Relaxed structures from a DFT study of Tl on Si's site at the I3 (T2) stacking fault on (0001) in Si (P63/mmc)

They can include metastable forms, forms that only their symmetry keeps from distorting, and reference structures, such as a clean host or a free molecule. Many lattices were held, and may come from another functional. Learned potentials proposed many of the starting structures, and made any amorphous part.

A periodic cell with the fault and a point defect at one site (239 Si and 1 Tl atoms, charge -1), relaxed in r2SCAN:
240
Lattice="11.487 -6.632 0 0 13.264 0 0 0 31.6319" pbc="T T T"
Si 9.568 -3.315 0.024
Si 0.006 0.003 0.02
Si 7.653 0.003 0.02
Si 11.484 0.003 0.024
Si 9.577 3.317 0.024
Si 3.829 6.626 0.02
Si 7.662 6.635 0.024
Si 1.913 9.943 0.024
Si 5.745 9.944 0.024
Si 3.829 -0.162 2.332
Si 1.774 3.397 2.332
Si 5.884 3.397 2.331
Si 9.538 -3.31 2.396
Si 0.015 0.008 2.394
Si 7.645 0.008 2.394
Si 11.465 0.026 2.396
Si 9.607 3.323 2.396
Si 3.83 6.616 2.394
Si 7.682 6.658 2.396
Si 1.903 9.915 2.396
Si 5.754 9.916 2.396
Si 7.658 -4.421 3.193
Si 11.446 -4.402 3.178
Si 5.749 -1.149 3.178
Si 9.562 -1.1 3.183
Tl 3.829 2.211 3.21
Si 7.7 2.23 3.178
Si 9.585 5.533 3.183
Si 1.879 5.553 3.178
Si 5.781 5.553 3.178
Si 0 8.843 3.193
Si 3.829 8.831 3.183
Si 1.911 12.114 3.178
Si 7.659 -4.421 5.561
Si 1.924 -1.101 5.554
Si 5.735 -1.101 5.554
Si 9.571 -1.104 5.557
Si 0.009 2.216 5.554
Si 7.65 2.216 5.554
Si 1.914 5.517 5.554
Si 5.745 5.517 5.553
Si 9.575 5.528 5.557
Si 0.001 8.843 5.561
Si 3.83 8.841 5.556
Si 3.829 2.211 5.736
Si 5.743 -3.312 6.356
Si 9.577 -3.318 6.356
Si 0.004 0.002 6.352
Si 3.829 -0.011 6.406
Si 7.654 0.002 6.352
Si 1.905 3.322 6.405
Si 5.754 3.322 6.405
Si 9.569 3.314 6.356
Si 0.004 6.629 6.356
Si 3.83 6.627 6.352
Si 7.655 6.629 6.356
Si 1.915 9.952 6.356
Si 9.572 -3.315 8.727
Si 0.005 0.002 8.726
Si 7.654 0.002 8.726
Si 11.485 0 8.727
Si 9.574 3.317 8.727
Si 3.829 6.627 8.726
Si 7.66 6.632 8.727
Si 1.915 9.946 8.727
Si 5.743 9.946 8.727
Si 3.829 -0.022 8.761
Si 1.896 3.327 8.761
Si 5.763 3.327 8.761
Si 7.659 -4.421 9.525
Si 11.478 -4.423 9.543
Si 5.751 -1.113 9.543
Si 9.57 -1.104 9.525
Si 3.83 2.211 9.525
Si 7.668 2.209 9.543
Si 1.912 5.536 9.543
Si 5.747 5.536 9.543
Si 9.576 5.528 9.525
Si 0.001 8.843 9.525
Si 3.829 8.839 9.525
Si 1.908 12.151 9.543
Si 7.658 -4.421 11.897
Si 11.482 -4.424 11.909
Si 5.749 -1.108 11.909
Si 9.573 -1.105 11.897
Si 3.829 2.211 11.895
Si 7.663 2.208 11.909
Si 1.915 5.532 11.909
Si 5.744 5.532 11.909
Si 9.573 5.527 11.897
Si 0 8.842 11.897
Si 3.829 8.843 11.897
Si 1.91 12.156 11.909
Si 9.57 -3.315 12.697
Si 3.829 0 12.693
Si 7.661 -0.002 12.702
Si 11.485 0.002 12.697
Si 1.915 3.316 12.693
Si 5.744 3.316 12.693
Si 9.575 3.317 12.697
Si 3.829 6.636 12.702
Si 7.66 6.634 12.697
Si 11.484 6.63 12.702
Si 1.914 9.945 12.697
Si 5.744 9.945 12.697
Si 9.571 -3.315 15.046
Si 3.829 0 15.043
Si 7.66 -0.001 15.05
Si 1.915 3.316 15.043
Si 5.744 3.316 15.043
Si 9.574 3.317 15.046
Si -0.001 6.633 15.047
Si 3.829 6.634 15.05
Si 7.66 6.633 15.046
Si 1.915 9.946 15.046
Si 5.744 9.946 15.047
Si -0.001 13.263 15.05
Si 9.573 -5.526 15.842
Si 3.829 -2.211 15.838
Si 7.657 -2.211 15.842
Si 1.915 1.105 15.838
Si 5.743 1.105 15.838
Si 9.573 1.106 15.842
Si 0 4.421 15.838
Si 3.829 4.421 15.838
Si 7.658 4.421 15.838
Si 1.914 7.737 15.842
Si 5.745 7.737 15.842
Si 0.001 11.053 15.842
Si 9.572 -5.527 18.212
Si 3.829 -2.21 18.209
Si 7.658 -2.211 18.212
Si 1.915 1.105 18.209
Si 5.743 1.105 18.209
Si 9.573 1.105 18.212
Si 0.001 4.421 18.209
Si 3.829 4.421 18.209
Si 7.658 4.421 18.209
Si 1.915 7.737 18.212
Si 5.744 7.737 18.212
Si 0 11.053 18.212
Si 5.743 -3.316 19.005
Si 9.573 -3.316 19.005
Si 0.001 0 19.005
Si 3.829 0 19.004
Si 7.658 0 19.005
Si 1.915 3.316 19.004
Si 5.744 3.316 19.005
Si 9.572 3.316 19.005
Si 0.001 6.631 19.005
Si 3.829 6.631 19.005
Si 7.658 6.631 19.005
Si 1.915 9.948 19.005
Si 5.743 -3.315 21.353
Si 9.573 -3.317 21.353
Si 0.001 0 21.354
Si 3.829 0 21.354
Si 7.657 0 21.354
Si 1.915 3.315 21.354
Si 5.743 3.315 21.354
Si 9.571 3.315 21.353
Si 0.001 6.631 21.353
Si 3.829 6.631 21.354
Si 7.657 6.631 21.353
Si 1.914 9.949 21.353
Si 7.658 -4.422 22.146
Si 1.915 -1.105 22.15
Si 5.743 -1.105 22.15
Si 9.572 -1.106 22.145
Si 0.001 2.211 22.15
Si 7.657 2.211 22.15
Si 1.914 5.526 22.15
Si 5.744 5.526 22.15
Si 9.572 5.527 22.146
Si 0 8.843 22.146
Si 3.829 8.842 22.145
Si 3.829 2.21 22.151
Si 7.658 -4.421 24.514
Si 1.916 -1.105 24.519
Si 5.742 -1.105 24.519
Si 9.573 -1.105 24.513
Si 0.001 2.212 24.519
Si 3.829 2.211 24.521
Si 7.657 2.212 24.519
Si 1.914 5.525 24.519
Si 5.744 5.525 24.519
Si 9.573 5.527 24.513
Si 0 8.843 24.514
Si 3.829 8.843 24.513
Si 9.571 -3.315 25.314
Si 3.829 0.001 25.323
Si 7.659 -0.001 25.312
Si 11.485 0 25.314
Si 1.915 3.315 25.323
Si 5.742 3.315 25.323
Si 9.574 3.317 25.314
Si 3.829 6.633 25.312
Si 7.66 6.632 25.314
Si 11.486 6.631 25.312
Si 1.915 9.946 25.314
Si 5.743 9.946 25.314
Si 9.569 -3.314 27.68
Si 3.829 0.002 27.692
Si 7.661 -0.002 27.677
Si 11.484 0.001 27.681
Si 1.916 3.315 27.692
Si 5.742 3.315 27.692
Si 9.575 3.318 27.68
Si 3.829 6.636 27.677
Si 7.661 6.634 27.68
Si 11.483 6.63 27.678
Si 1.914 9.945 27.68
Si 5.743 9.945 27.681
Si 7.658 -4.421 28.483
Si 11.48 -4.424 28.475
Si 5.75 -1.11 28.475
Si 9.573 -1.106 28.486
Si 3.829 2.211 28.508
Si 7.665 2.207 28.475
Si 1.914 5.534 28.475
Si 5.744 5.534 28.475
Si 9.572 5.526 28.486
Si 0 8.843 28.483
Si 3.829 8.843 28.486
Si 1.909 12.154 28.475
Si 11.477 -4.421 30.838
Si 5.749 -1.114 30.838
Si 7.669 2.211 30.838
Si 1.91 5.536 30.838
Si 5.749 5.536 30.838
Si 1.91 12.15 30.839
Si 7.658 -4.421 30.852
Si 9.569 -1.103 30.857
Si 3.829 2.211 30.883
Si 9.576 5.529 30.857
Si 0 8.843 30.852
Si 3.829 8.839 30.857
Si 3.829 -0.03 31.628
Si 1.889 3.331 31.628
Si 5.77 3.331 31.628

A periodic cell with the fault and a point defect at one site (239 Si and 1 Tl atoms, charge -1), relaxed in r2SCAN:
240
Lattice="11.487 -6.632 0 0 13.264 0 0 0 31.6319" pbc="T T T"
Si 5.755 -3.322 0.014
Si 9.568 -3.271 0.009
Tl 0.001 0 0.043
Si 3.87 -0.019 0.01
Si 7.658 0 0.024
Si 5.732 3.309 0.015
Si 9.535 3.29 0.01
Si 1.918 3.361 0.009
Si 0.001 6.644 0.015
Si 3.829 6.632 0.024
Si 7.617 6.613 0.009
Si 1.951 9.922 0.01
Si 5.746 -3.317 2.388
Si 9.581 -3.32 2.385
Si 3.821 -0.006 2.385
Si 7.658 0 2.392
Si 1.905 3.312 2.385
Si 5.741 3.315 2.388
Si 9.571 3.326 2.385
Si 0 6.634 2.388
Si 3.829 6.632 2.392
Si 7.666 6.626 2.385
Si 1.915 9.958 2.385
Si 0 0 2.568
Si 7.662 -4.424 3.183
Si 1.925 -1.111 3.237
Si 5.74 -1.103 3.187
Si 9.573 -1.109 3.187
Si 0 2.222 3.237
Si 3.825 2.208 3.183
Si 7.661 2.213 3.187
Si 1.914 5.522 3.187
Si 5.747 5.529 3.187
Si 9.563 5.521 3.237
Si 0 8.848 3.183
Si 3.826 8.845 3.187
Si 7.663 -4.424 5.557
Si 1.934 -1.116 5.592
Si 5.745 -1.107 5.558
Si 9.573 -1.104 5.558
Si 0 2.233 5.592
Si 3.825 2.208 5.557
Si 7.656 2.211 5.559
Si 1.914 5.528 5.558
Si 5.743 5.525 5.558
Si 9.553 5.515 5.592
Si 0 8.848 5.557
Si 3.831 8.842 5.558
Si 5.747 -3.318 6.357
Si 9.566 -3.309 6.375
Si 0 0 6.357
Si 3.839 0.002 6.375
Si 7.658 0 6.357
Si 1.921 3.323 6.375
Si 5.74 3.314 6.357
Si 9.569 3.306 6.375
Si 0 6.636 6.357
Si 3.829 6.632 6.357
Si 7.648 6.634 6.375
Si 1.918 9.938 6.375
Si 5.743 -3.316 8.728
Si 9.567 -3.313 8.739
Si 0 0 8.725
Si 3.834 0.003 8.739
Si 7.658 0 8.727
Si 1.92 3.319 8.739
Si 5.744 3.316 8.728
Si 9.573 3.31 8.739
Si 0 6.632 8.728
Si 3.829 6.632 8.727
Si 7.653 6.635 8.739
Si 1.914 9.942 8.739
Si 7.655 -4.419 9.537
Si 1.915 -1.105 9.528
Si 5.746 -1.106 9.532
Si 9.573 -1.102 9.532
Si 0 2.211 9.528
Si 3.833 2.213 9.537
Si 7.656 2.209 9.532
Si 1.915 5.53 9.532
Si 5.741 5.525 9.532
Si 9.573 5.527 9.528
Si 0 8.839 9.537
Si 3.832 8.841 9.532
Si 7.657 -4.42 11.904
Si 1.915 -1.105 11.897
Si 5.745 -1.106 11.901
Si 9.573 -1.104 11.901
Si 0 2.211 11.897
Si 3.831 2.212 11.904
Si 7.657 2.21 11.901
Si 1.915 5.528 11.901
Si 5.743 5.526 11.901
Si 9.573 5.527 11.897
Si 0 8.841 11.904
Si 3.831 8.842 11.901
Si 5.743 -3.316 12.698
Si 9.573 -3.316 12.694
Si 0 0 12.693
Si 3.829 -0.001 12.694
Si 7.658 0 12.696
Si 1.914 3.316 12.694
Si 5.744 3.316 12.698
Si 9.572 3.316 12.694
Si 0 6.631 12.698
Si 3.829 6.632 12.696
Si 7.658 6.631 12.694
Si 1.915 9.948 12.694
Si 5.744 -3.315 15.046
Si 9.573 -3.316 15.043
Si 0.001 0 15.043
Si 3.829 0 15.043
Si 7.659 0 15.045
Si 1.915 3.316 15.043
Si 5.745 3.317 15.046
Si 9.573 3.317 15.043
Si 0.001 6.632 15.046
Si 3.83 6.632 15.045
Si 7.659 6.632 15.043
Si 1.915 9.949 15.043
Si 9.573 -5.526 15.838
Si 3.829 -2.21 15.838
Si 7.659 -2.211 15.838
Si 1.915 1.106 15.838
Si 5.743 1.105 15.838
Si 9.573 1.106 15.838
Si 0 4.421 15.839
Si 3.829 4.421 15.838
Si 7.659 4.422 15.838
Si 1.915 7.738 15.838
Si 5.744 7.737 15.838
Si 0 11.054 15.838
Si 9.573 -5.527 18.21
Si 3.829 -2.21 18.208
Si 7.66 -2.211 18.208
Si 1.914 1.105 18.21
Si 5.743 1.105 18.208
Si 9.573 1.107 18.208
Si 0 4.421 18.208
Si 3.828 4.421 18.208
Si 7.659 4.422 18.208
Si 1.915 7.739 18.208
Si 5.745 7.737 18.208
Si 0 11.054 18.21
Si 5.744 -3.316 19
Si 9.574 -3.316 19.004
Si 0.001 0 19.006
Si 3.829 0 19.004
Si 7.659 0 19.001
Si 1.914 3.316 19.004
Si 5.744 3.316 19
Si 9.573 3.317 19.004
Si 0.001 6.632 19
Si 3.83 6.632 19.001
Si 7.659 6.632 19.004
Si 1.915 9.949 19.004
Si 5.743 -3.316 21.348
Si 7.658 0 21.349
Si 5.744 3.316 21.348
Si 0 6.632 21.348
Si 3.829 6.632 21.349
Si 9.574 -3.316 21.354
Si 0 0 21.357
Si 3.828 -0.001 21.354
Si 1.913 3.316 21.354
Si 9.572 3.318 21.354
Si 7.659 6.631 21.354
Si 1.915 9.95 21.354
Si 7.657 -4.42 22.142
Si 5.745 -1.107 22.144
Si 9.573 -1.103 22.144
Si 3.831 2.212 22.142
Si 7.656 2.21 22.144
Si 1.914 5.529 22.144
Si 5.742 5.526 22.144
Si 0 8.841 22.142
Si 3.831 8.842 22.144
Si 1.914 -1.105 22.154
Si 0 2.21 22.154
Si 9.574 5.527 22.154
Si 7.655 -4.419 24.509
Si 1.913 -1.104 24.525
Si 5.747 -1.107 24.513
Si 9.573 -1.102 24.513
Si 0.001 2.209 24.525
Si 3.833 2.213 24.509
Si 7.655 2.209 24.513
Si 1.915 5.53 24.513
Si 5.741 5.525 24.513
Si 9.575 5.528 24.525
Si 0 8.839 24.509
Si 3.832 8.842 24.512
Si 5.743 -3.316 25.318
Si 9.566 -3.312 25.307
Si 0 0 25.341
Si 3.836 0.003 25.307
Si 7.658 0 25.315
Si 1.921 3.321 25.307
Si 5.744 3.316 25.318
Si 9.572 3.308 25.307
Si 0 6.632 25.318
Si 3.829 6.632 25.315
Si 7.651 6.635 25.307
Si 1.915 9.94 25.307
Si 5.747 -3.318 27.689
Si 9.568 -3.307 27.67
Si 0 0 27.716
Si 3.839 0 27.67
Si 7.658 0 27.684
Si 1.92 3.325 27.67
Si 5.74 3.314 27.689
Si 9.567 3.307 27.67
Si 0 6.636 27.689
Si 3.829 6.632 27.684
Si 7.648 6.632 27.67
Si 1.92 9.939 27.67
Si 7.664 -4.424 28.484
Si 1.941 -1.12 28.46
Si 5.748 -1.106 28.487
Si 9.572 -1.101 28.488
Si 0 2.241 28.46
Si 3.824 2.208 28.484
Si 7.655 2.208 28.488
Si 1.916 5.531 28.487
Si 5.739 5.526 28.488
Si 9.547 5.512 28.46
Si 0.001 8.849 28.484
Si 3.833 8.84 28.488
Si 2.055 -1.186 30.796
Si 0 2.372 30.796
Si 9.433 5.446 30.796
Si 7.672 -4.43 30.858
Si 5.778 -1.112 30.859
Si 9.562 -1.073 30.86
Si 3.815 2.203 30.857
Si 7.635 2.185 30.86
Si 5.71 5.519 30.86
Si 1.927 5.56 30.859
Si 3.852 8.817 30.86
Si 0 8.859 30.857
